Relaxed surfaces of MgPd8Sb2 (Immm)

Miller indices refer to the conventional cell with roughly a = 4.2 Å, b = 7.4 Å, c = 12.1 Å. A slab's termination, or an adsorbate's site, needn't be the most stable one. Unless it was free, the lattice is the bulk crystal's, which may come from another functional.

A (123) slab (4 Mg, 32 Pd and 8 Sb atoms), relaxed in RPBE:
44
Lattice="7.4863 0 0 -1.3634 11.1395 0 0 0 21.6121" pbc="T T F"
Sb 5.45 2.912 7.184
Pd 5.601 0.16 7.325
Pd 0.274 4.738 7.289
Pd 1.944 9.492 7.266
Mg 2.425 6.616 7.404
Pd -0.243 7.515 7.358
Sb -0.765 10.204 7.363
Pd 0.512 1.842 7.488
Pd 5.019 5.586 7.516
Pd 4.54 8.44 7.462
Pd 2.882 3.696 7.665
Pd 4.378 1.728 9.391
Pd 0.821 10.94 9.467
Pd 6.665 3.464 9.589
Sb 6.595 6.18 9.585
Pd 1.433 8.109 9.589
Mg 3.524 9.907 9.613
Pd 1.683 5.213 9.723
Sb 1.779 2.441 9.779
Pd 4.011 6.978 9.821
Pd 6.143 8.924 9.788
Pd 6.94 0.617 9.862
Pd 4.01 0.216 11.75
Pd 3.443 3.049 11.824
Pd 5.575 4.995 11.791
Sb 0.321 9.531 11.833
Pd 0.417 6.759 11.889
Mg 6.062 2.065 11.999
Pd 0.667 3.864 12.023
Sb 2.992 5.793 12.027
Pd 2.921 8.508 12.023
Pd 1.279 1.033 12.145
Pd 5.208 10.244 12.221
Pd -0.782 8.277 13.947
Pd 4.568 6.386 14.096
Pd 1.588 10.131 14.124
Sb 2.865 1.769 14.249
Pd 5.047 3.532 14.15
Mg -0.325 5.356 14.208
Pd 5.349 0.673 14.287
Pd 0.156 2.481 14.346
Pd 2.344 4.458 14.254
Pd 1.826 7.234 14.323
Sb 4.137 9.061 14.428

A (123) slab with H added as an adsorbate (1 H, 4 Mg, 32 Pd and 8 Sb atoms), relaxed in RPBE with the first 22 atoms held:
45
Lattice="7.4863 0 0 -1.3634 11.1395 0 0 0 21.6121" pbc="T T F"
Sb 5.45 2.912 5.934
Pd 0.274 4.738 6.039
Pd 1.944 9.492 6.016
Pd 5.601 0.16 6.075
Pd -0.243 7.515 6.108
Sb -0.765 10.204 6.113
Pd 0.512 1.842 6.238
Mg 2.425 6.616 6.154
Pd 4.54 8.44 6.212
Pd 5.019 5.586 6.266
Pd 2.882 3.696 6.415
Pd 4.378 1.728 8.141
Pd 0.821 10.94 8.217
Pd 6.665 3.464 8.339
Sb 6.595 6.18 8.335
Pd 1.433 8.109 8.339
Mg 3.524 9.907 8.363
Sb 1.779 2.441 8.529
Pd 1.683 5.213 8.473
Pd 6.143 8.924 8.538
Pd 6.94 0.617 8.612
Pd 4.011 6.978 8.571
Pd 4.006 0.227 10.507
Pd 5.571 4.996 10.549
Pd 3.444 3.063 10.566
Pd 0.408 6.757 10.645
Sb 0.316 9.529 10.579
Mg 6.057 2.075 10.776
Pd 0.672 3.87 10.758
Sb 2.999 5.804 10.771
Pd 2.922 8.516 10.775
Pd 1.267 1.033 10.873
Pd 5.203 10.255 10.98
Pd -0.78 8.292 12.703
Pd 4.567 6.393 12.837
Pd 1.59 10.141 12.868
Sb 2.849 1.765 12.969
Pd 5.053 3.514 12.968
Pd 2.355 4.465 12.981
Mg -0.331 5.347 12.963
Pd 5.343 0.69 13.108
Pd 0.18 2.485 13.127
Pd 1.824 7.239 13.07
Sb 4.129 9.067 13.183
H 6.037 2.243 13.896

A (123) slab with H added as an adsorbate (1 H, 4 Mg, 32 Pd and 8 Sb atoms), relaxed in RPBE with the first 22 atoms held:
45
Lattice="7.4863 0 0 -1.3634 11.1395 0 0 0 21.6121" pbc="T T F"
Sb 5.45 2.912 5.934
Pd 0.274 4.738 6.039
Pd 1.944 9.492 6.016
Pd 5.601 0.16 6.075
Pd -0.243 7.515 6.108
Sb -0.765 10.204 6.113
Pd 0.512 1.842 6.238
Mg 2.425 6.616 6.154
Pd 4.54 8.44 6.212
Pd 5.019 5.586 6.266
Pd 2.882 3.696 6.415
Pd 4.378 1.728 8.141
Pd 0.821 10.94 8.217
Pd 6.665 3.464 8.339
Sb 6.595 6.18 8.335
Pd 1.433 8.109 8.339
Mg 3.524 9.907 8.363
Sb 1.779 2.441 8.529
Pd 1.683 5.213 8.473
Pd 6.143 8.924 8.538
Pd 6.94 0.617 8.612
Pd 4.011 6.978 8.571
Pd 3.968 0.214 10.514
Pd 5.563 5.014 10.534
Pd 3.422 3.062 10.573
Sb 0.304 9.559 10.586
Mg 6.037 2.084 10.742
Pd 0.392 6.805 10.66
Pd 0.648 3.898 10.779
Sb 2.966 5.807 10.766
Pd 2.899 8.515 10.766
Pd 1.242 1.056 10.904
Pd 5.18 10.244 10.973
Pd 4.518 6.45 12.803
Pd -0.827 8.359 12.784
Pd 5.013 3.579 12.894
Pd 1.512 10.172 12.935
Pd 5.291 0.712 13.018
Sb 2.821 1.821 13.004
Pd 2.309 4.524 12.998
Mg -0.362 5.411 12.968
Pd 0.118 2.528 13.096
Pd 1.795 7.31 13.189
Sb 4.062 9.107 13.193
H 0.698 8.654 13.747

A (123) slab with H added as an adsorbate (1 H, 4 Mg, 32 Pd and 8 Sb atoms), relaxed in RPBE with the first 22 atoms held:
45
Lattice="7.4863 0 0 -1.3634 11.1395 0 0 0 21.6121" pbc="T T F"
Sb 5.45 2.912 5.934
Pd 0.274 4.738 6.039
Pd 1.944 9.492 6.016
Pd 5.601 0.16 6.075
Pd -0.243 7.515 6.108
Sb -0.765 10.204 6.113
Pd 0.512 1.842 6.238
Mg 2.425 6.616 6.154
Pd 4.54 8.44 6.212
Pd 5.019 5.586 6.266
Pd 2.882 3.696 6.415
Pd 4.378 1.728 8.141
Pd 0.821 10.94 8.217
Pd 6.665 3.464 8.339
Sb 6.595 6.18 8.335
Pd 1.433 8.109 8.339
Mg 3.524 9.907 8.363
Sb 1.779 2.441 8.529
Pd 1.683 5.213 8.473
Pd 6.143 8.924 8.538
Pd 6.94 0.617 8.612
Pd 4.011 6.978 8.571
Pd 4.004 0.215 10.492
Pd 5.568 5.011 10.535
Pd 3.434 3.045 10.579
Pd 0.399 6.801 10.65
Sb 0.323 9.557 10.572
Mg 6.055 2.087 10.745
Pd 0.661 3.897 10.778
Sb 2.976 5.787 10.752
Pd 2.902 8.503 10.796
Pd 1.262 1.053 10.906
Pd 5.21 10.232 10.991
Pd 4.482 6.461 12.799
Pd -0.844 8.351 12.764
Pd 5.027 3.586 12.894
Pd 1.542 10.189 12.877
Pd 5.311 0.726 13.018
Sb 2.829 1.81 13.016
Pd 2.326 4.492 12.997
Mg -0.363 5.411 12.967
Pd 0.13 2.528 13.099
Pd 1.772 7.285 13.172
Sb 4.067 9.124 13.207
H 0.216 7.522 13.889

A (123) slab with S added as an adsorbate (4 Mg, 32 Pd, 1 S and 8 Sb atoms), relaxed in RPBE with the first 22 atoms held:
45
Lattice="7.4863 0 0 -1.3634 11.1395 0 0 0 21.6121" pbc="T T F"
Sb 5.45 2.912 5.934
Pd 0.274 4.738 6.039
Pd 1.944 9.492 6.016
Pd 5.601 0.16 6.075
Pd -0.243 7.515 6.108
Sb -0.765 10.204 6.113
Pd 0.512 1.842 6.238
Mg 2.425 6.616 6.154
Pd 4.54 8.44 6.212
Pd 5.019 5.586 6.266
Pd 2.882 3.696 6.415
Pd 4.378 1.728 8.141
Pd 0.821 10.94 8.217
Pd 6.665 3.464 8.339
Sb 6.595 6.18 8.335
Pd 1.433 8.109 8.339
Mg 3.524 9.907 8.363
Sb 1.779 2.441 8.529
Pd 1.683 5.213 8.473
Pd 6.143 8.924 8.538
Pd 6.94 0.617 8.612
Pd 4.011 6.978 8.571
Pd 4.007 0.227 10.502
Pd 5.566 4.988 10.544
Pd 3.451 3.062 10.584
Sb 0.328 9.524 10.567
Pd 0.4 6.755 10.651
Mg 6.058 2.081 10.777
Pd 0.659 3.858 10.777
Sb 2.976 5.79 10.779
Pd 2.928 8.513 10.761
Pd 1.254 1.027 10.855
Pd 5.208 10.257 10.956
Pd -0.771 8.332 12.703
Pd 4.553 6.443 12.813
Sb 2.871 1.741 12.928
Pd 1.599 10.124 12.868
Pd 5.008 3.523 13.004
Pd 2.349 4.463 12.998
Mg -0.333 5.454 13.03
Pd 5.364 0.657 13.054
Pd 0.252 2.387 13.133
Pd 1.825 7.253 13.063
Sb 4.151 9.083 13.167
S 6.621 3.674 14.691

A (123) slab with S added as an adsorbate (4 Mg, 32 Pd, 1 S and 8 Sb atoms), relaxed in RPBE with the first 22 atoms held:
45
Lattice="7.4863 0 0 -1.3634 11.1395 0 0 0 21.6121" pbc="T T F"
Sb 5.45 2.912 5.934
Pd 0.274 4.738 6.039
Pd 1.944 9.492 6.016
Pd 5.601 0.16 6.075
Pd -0.243 7.515 6.108
Sb -0.765 10.204 6.113
Pd 0.512 1.842 6.238
Mg 2.425 6.616 6.154
Pd 4.54 8.44 6.212
Pd 5.019 5.586 6.266
Pd 2.882 3.696 6.415
Pd 4.378 1.728 8.141
Pd 0.821 10.94 8.217
Pd 6.665 3.464 8.339
Sb 6.595 6.18 8.335
Pd 1.433 8.109 8.339
Mg 3.524 9.907 8.363
Sb 1.779 2.441 8.529
Pd 1.683 5.213 8.473
Pd 6.143 8.924 8.538
Pd 6.94 0.617 8.612
Pd 4.011 6.978 8.571
Pd 4.001 0.243 10.533
Pd 3.437 3.077 10.581
Pd 5.566 4.992 10.558
Pd 0.414 6.755 10.646
Sb 0.299 9.544 10.575
Pd 1.244 1.059 10.848
Mg 6.039 2.073 10.805
Pd 0.657 3.872 10.755
Sb 3.003 5.809 10.773
Pd 2.911 8.524 10.773
Pd 5.179 10.269 10.98
Pd -0.797 8.303 12.686
Pd 4.543 6.434 12.84
Pd 1.569 10.136 12.865
Sb 2.784 1.758 12.956
Pd 5.012 3.561 13.018
Pd 2.326 4.486 12.975
Mg -0.355 5.368 12.966
Pd 1.795 7.253 13.076
Pd 5.291 0.694 13.221
Pd 0.197 2.518 13.153
Sb 4.118 9.098 13.181
S 6.048 2.358 14.756

A (011) slab (2 Mg, 16 Pd and 4 Sb atoms), relaxed in RPBE:
22
Lattice="4.1939 0 0 2.097 7.1866 0 0 0 26.1933" pbc="T T F"
Pd 4.194 5.973 7.324
Sb 4.194 3.332 7.914
Pd 4.194 0.557 8.131
Pd 2.097 5.018 8.89
Pd 2.097 2.182 9.254
Mg 4.194 6.62 9.92
Pd 4.194 3.885 10.591
Pd 4.194 1.001 10.885
Pd 2.097 5.489 11.751
Sb 2.097 2.785 11.947
Pd 2.097 0.097 12.655
Pd 4.194 2.124 13.538
Sb 2.097 6.623 14.246
Pd 2.097 3.919 14.442
Pd 2.097 1.22 15.308
Pd 4.194 5.523 15.602
Mg 4.194 2.788 16.273
Pd 4.194 0.04 16.939
Pd 2.097 4.39 17.303
Pd 2.097 1.665 18.062
Sb 4.194 6.076 18.28
Pd 4.194 3.434 18.87

A (011) slab with H added as an adsorbate (1 H, 4 Mg, 32 Pd and 8 Sb atoms), relaxed in RPBE with the first 22 atoms held:
45
Lattice="2.097 7.1866 0 -8.3878 0 0 0 0 26.1933" pbc="T T F"
Pd -4.194 5.973 6.074
Pd 0 5.973 6.074
Sb -4.194 3.332 6.664
Sb 0 3.332 6.664
Pd -4.194 0.557 6.881
Pd 0 0.557 6.881
Pd -6.291 5.018 7.64
Pd -2.097 5.018 7.64
Pd -6.291 2.182 8.004
Pd -2.097 2.182 8.004
Mg -4.194 6.62 8.67
Mg 0 6.62 8.67
Pd -4.194 3.885 9.341
Pd 0 3.885 9.341
Pd -4.194 1.001 9.635
Pd 0 1.001 9.635
Pd -6.291 5.489 10.501
Pd -2.097 5.489 10.501
Sb -6.291 2.785 10.697
Sb -2.097 2.785 10.697
Pd -6.291 0.097 11.405
Pd -2.097 0.097 11.405
Pd -4.196 2.136 12.286
Pd 0.001 2.119 12.289
Sb -6.289 6.608 12.987
Sb -2.097 6.624 12.995
Pd -6.291 3.905 13.218
Pd -2.092 3.921 13.187
Pd -2.108 1.216 14.044
Pd -6.28 1.209 14.055
Pd 0.003 5.517 14.348
Pd -4.195 5.505 14.351
Mg -4.206 2.774 15.045
Mg 0.011 2.788 15.033
Pd -4.198 0.015 15.687
Pd 0.002 0.045 15.655
Pd -2.099 4.376 16.039
Pd -6.289 4.4 16.126
Pd -2.093 1.617 16.822
Pd -6.299 1.669 16.81
Sb -4.218 6.079 17.021
Sb 0.021 6.061 17.02
Pd -4.115 3.426 17.644
Pd -0.077 3.421 17.644
H -2.104 3.207 17.728

A (011) slab with S added as an adsorbate (4 Mg, 32 Pd, 1 S and 8 Sb atoms), relaxed in RPBE with the first 22 atoms held:
45
Lattice="2.097 7.1866 0 -8.3878 0 0 0 0 26.1933" pbc="T T F"
Pd -4.194 5.973 6.074
Pd 0 5.973 6.074
Sb -4.194 3.332 6.664
Sb 0 3.332 6.664
Pd -4.194 0.557 6.881
Pd 0 0.557 6.881
Pd -6.291 5.018 7.64
Pd -2.097 5.018 7.64
Pd -6.291 2.182 8.004
Pd -2.097 2.182 8.004
Mg -4.194 6.62 8.67
Mg 0 6.62 8.67
Pd -4.194 3.885 9.341
Pd 0 3.885 9.341
Pd -4.194 1.001 9.635
Pd 0 1.001 9.635
Pd -6.291 5.489 10.501
Pd -2.097 5.489 10.501
Sb -6.291 2.785 10.697
Sb -2.097 2.785 10.697
Pd -6.291 0.097 11.405
Pd -2.097 0.097 11.405
Pd -4.193 2.107 12.302
Pd -0.002 2.131 12.294
Sb -6.297 6.622 12.993
Sb -2.091 6.591 12.987
Pd -6.289 3.913 13.177
Pd -2.097 3.882 13.228
Pd -6.308 1.217 14.06
Pd -2.083 1.186 14.058
Pd -4.192 5.514 14.33
Pd -0.002 5.491 14.362
Mg -4.161 2.772 15.064
Mg -0.034 2.75 15.082
Pd -4.2 0.026 15.652
Pd 2.089 7.169 15.696
Pd -6.286 4.327 15.965
Pd -2.096 4.375 16.14
Pd -6.295 1.538 16.835
Pd -2.106 1.66 16.829
Sb -4.187 5.991 17.007
Sb -0.025 6.075 17.028
Pd -4.291 3.415 17.739
Pd 0.092 3.472 17.729
S -6.308 2.781 18.779

A (123) slab (5 Mg, 40 Pd and 10 Sb atoms), relaxed in r2SCAN:
55
Lattice="7.3401 0 0 -1.3579 10.9591 0 0 0 23.7413" pbc="T T F"
Sb 5.386 2.857 7.178
Pd 5.518 0.142 7.329
Pd 0.302 4.657 7.306
Pd -0.205 7.394 7.339
Pd 1.938 9.342 7.277
Sb -0.726 10.032 7.346
Mg 2.405 6.491 7.371
Pd 0.537 1.799 7.481
Pd 4.945 5.486 7.506
Pd 4.468 8.289 7.495
Pd 2.868 3.639 7.642
Pd 4.354 1.69 9.364
Pd 0.841 10.741 9.438
Sb 6.518 6.063 9.506
Pd 1.463 7.944 9.535
Pd 6.609 3.382 9.58
Mg 3.484 9.736 9.582
Sb 1.812 2.389 9.701
Pd 1.7 5.1 9.688
Pd 6.065 8.745 9.739
Pd 6.847 0.57 9.784
Pd 3.972 6.819 9.801
Pd 3.956 0.214 11.699
Pd 3.404 3.013 11.74
Pd 5.484 4.933 11.666
Pd 0.396 6.662 11.807
Sb 0.357 9.356 11.75
Mg 5.991 2.026 11.871
Pd 2.887 8.349 11.935
Pd 1.237 1.039 12.001
Pd 0.685 3.838 12.042
Sb 2.926 5.655 11.991
Pd 5.14 10.078 12.075
Pd -0.689 8.193 13.94
Sb 2.829 1.663 14.04
Pd 5.134 3.483 13.958
Pd 4.558 6.267 14.002
Pd 1.584 9.912 14.053
Pd 5.372 0.67 14.162
Mg -0.201 5.276 14.16
Pd 1.821 7.067 14.207
Sb 4.105 8.948 14.235
Pd 2.442 4.27 14.303
Pd 0.287 2.362 14.378
Pd 1.773 0.413 16.099
Pd 6.155 6.723 16.246
Pd 5.678 9.525 16.235
Pd 4.104 2.254 16.261
Pd 6.463 3.91 16.413
Sb 4.009 4.98 16.395
Pd 3.488 7.618 16.403
Mg 0.878 8.52 16.37
Pd 2.982 10.354 16.435
Pd 1.345 5.67 16.465
Sb 6.595 1.195 16.563

A (011) slab (2 Mg, 16 Pd and 4 Sb atoms), relaxed in r2SCAN:
22
Lattice="4.1234 0 0 2.0617 7.0446 0 0 0 25.9812" pbc="T T F"
Pd 4.123 5.795 7.352
Sb 4.123 3.181 7.877
Pd 4.123 0.459 8.116
Pd 2.062 4.835 8.869
Pd 2.062 2.043 9.206
Mg 4.123 6.4 9.888
Pd 4.123 3.721 10.522
Pd 4.123 0.889 10.814
Pd 2.062 5.29 11.672
Sb 2.062 2.638 11.853
Pd 2.062 0.001 12.558
Pd 4.123 1.99 13.423
Sb 2.062 6.398 14.128
Pd 2.062 3.746 14.31
Pd 2.062 1.103 15.167
Pd 4.123 5.316 15.459
Mg 4.123 2.637 16.093
Pd 2.062 6.993 16.776
Pd 2.062 4.202 17.112
Pd 2.062 1.533 17.865
Sb 4.123 5.855 18.105
Pd 4.123 3.241 18.629

A (001) slab (2 Mg, 16 Pd and 4 Sb atoms), relaxed in r2SCAN:
22
Lattice="4.1234 0 0 0 7.3443 0 0 0 24.6989" pbc="T T F"
Sb 0 0 7.188
Pd 2.062 1.598 7.464
Pd 2.062 5.746 7.464
Pd 0 3.672 7.593
Mg 2.062 3.672 9.263
Pd 0 1.566 9.355
Pd 0 5.779 9.355
Pd 0 3.672 11.152
Pd 2.062 1.734 11.296
Pd 2.062 5.61 11.296
Sb 0 0 11.497
Sb 2.062 3.672 13.202
Pd 0 1.938 13.403
Pd 0 5.406 13.403
Pd 2.062 0 13.547
Pd 2.062 2.107 15.344
Pd 2.062 5.238 15.344
Mg 0 0 15.436
Pd 2.062 0 17.106
Pd 0 2.074 17.235
Pd 0 5.271 17.235
Sb 2.062 3.672 17.511

A (100) slab (5 Mg, 40 Pd and 10 Sb atoms), relaxed in r2SCAN:
55
Lattice="7.3443 0 0 0 12.0235 0 0 0 22.5667" pbc="T T F"
Sb 3.672 2.096 6.974
Sb 3.672 9.928 6.974
Pd 1.916 3.984 7.245
Pd 5.428 3.984 7.245
Pd 1.916 8.039 7.245
Pd 5.428 8.039 7.245
Pd 2.158 0 7.275
Pd 5.187 0 7.275
Pd 0 1.765 7.307
Mg 3.672 6.012 7.307
Pd 0 10.258 7.307
Sb 0 3.795 9.075
Sb 0 8.229 9.075
Pd 2.047 1.942 9.231
Pd 5.297 1.942 9.231
Pd 1.496 6.012 9.179
Pd 5.849 6.012 9.179
Pd 2.047 10.082 9.231
Pd 5.297 10.082 9.231
Mg 0 0 9.275
Pd 3.672 4.278 9.377
Pd 3.672 7.745 9.377
Pd 2.178 0 11.283
Pd 5.166 0 11.283
Pd 0 1.744 11.283
Sb 3.672 2.253 11.283
Pd 1.558 4.071 11.283
Pd 5.786 4.071 11.283
Mg 3.672 6.012 11.283
Pd 1.558 7.953 11.283
Pd 5.786 7.953 11.283
Sb 3.672 9.771 11.283
Pd 0 10.28 11.283
Pd 3.672 4.278 13.19
Pd 3.672 7.745 13.19
Mg 0 0 13.291
Pd 2.047 1.942 13.336
Pd 5.297 1.942 13.336
Pd 2.047 10.082 13.336
Pd 5.297 10.082 13.336
Pd 1.496 6.012 13.388
Pd 5.849 6.012 13.388
Sb 0 3.795 13.491
Sb 0 8.229 13.491
Pd 2.158 0 15.292
Pd 5.187 0 15.292
Pd 0 1.765 15.259
Pd 1.916 3.984 15.322
Pd 5.428 3.984 15.322
Mg 3.672 6.012 15.26
Pd 1.916 8.039 15.322
Pd 5.428 8.039 15.322
Pd 0 10.258 15.259
Sb 3.672 2.096 15.592
Sb 3.672 9.928 15.592

A (012) slab (5 Mg, 40 Pd and 10 Sb atoms), relaxed in r2SCAN:
55
Lattice="4.1234 0 0 0 18.9821 0 0 0 26.3571" pbc="T T F"
Pd 2.062 6.4 7.412
Pd 2.062 9.154 7.403
Sb 2.062 11.823 7.963
Pd 2.062 14.459 8.204
Pd 0 4.853 8.5
Mg 0 7.577 8.584
Pd 0 10.302 8.884
Pd 2.062 0.735 9.076
Sb 2.062 3.417 9.149
Pd 0 13.045 9.352
Pd 0 15.807 9.433
Pd 2.062 5.947 10.047
Pd 2.062 8.696 10.039
Sb 0 18.399 10.028
Pd 0 2.209 10.343
Pd 2.062 11.48 10.638
Mg 2.062 14.244 10.799
Pd 2.062 17.034 10.97
Pd 0 7.293 11.405
Sb 0 9.999 11.566
Pd 2.062 0.825 11.802
Pd 2.062 3.573 11.836
Pd 0 12.612 12.143
Pd 0 15.4 12.142
Sb 2.062 6.113 12.683
Pd 2.062 8.852 12.833
Pd 0 18.186 12.769
Mg 0 1.933 13.179
Pd 2.062 13.995 13.524
Pd 0 4.661 13.588
Sb 2.062 16.735 13.674
Pd 0 7.448 14.215
Pd 0 10.236 14.214
Pd 2.062 0.293 14.521
Pd 2.062 3.041 14.555
Sb 0 12.849 14.791
Pd 0 15.554 14.952
Pd 2.062 5.814 15.387
Mg 2.062 8.604 15.558
Pd 2.062 11.368 15.719
Pd 0 1.656 16.014
Sb 0 4.449 16.329
Pd 2.062 14.152 16.318
Pd 2.062 16.901 16.31
Pd 0 7.04 16.925
Pd 0 9.803 17.005
Sb 2.062 0.448 17.208
Pd 2.062 3.131 17.281
Pd 0 12.546 17.473
Mg 0 15.27 17.773
Pd 0 17.995 17.857
Pd 2.062 8.389 18.153
Sb 2.062 11.025 18.394
Pd 2.062 16.447 18.945
Pd 2.062 13.693 18.954

A (013) slab (3 Mg, 24 Pd and 6 Sb atoms), relaxed in r2SCAN:
33
Lattice="4.1234 0 0 2.0617 12.55 0 0 0 24.4566" pbc="T T F"
Pd 2.062 4.722 7.278
Pd 2.062 7.446 7.787
Pd 4.123 11.397 8.022
Pd 4.123 3.039 8.119
Sb 2.062 1.504 8.508
Mg 4.123 5.736 8.654
Sb 2.062 9.945 8.784
Pd 4.123 0.113 9.493
Pd 4.123 8.418 9.46
Pd 2.062 3.869 9.806
Pd 2.062 6.591 10.312
Pd 4.123 11.018 10.714
Pd 2.062 1.184 11.171
Pd 4.123 4.97 11.383
Pd 2.062 9.232 11.426
Sb 4.123 7.613 12.045
Mg 2.062 11.863 12.228
Sb 2.062 3.562 12.412
Pd 4.123 1.943 13.03
Pd 2.062 6.205 13.074
Pd 4.123 9.992 13.286
Pd 2.062 0.157 13.743
Pd 4.123 4.584 14.145
Pd 4.123 7.306 14.651
Pd 2.062 2.758 14.997
Pd 2.062 11.062 14.963
Sb 4.123 1.23 15.673
Mg 2.062 5.44 15.802
Sb 4.123 9.672 15.949
Pd 2.062 8.137 16.338
Pd 4.123 12.328 16.435
Pd 4.123 3.73 16.67
Pd 4.123 6.453 17.178
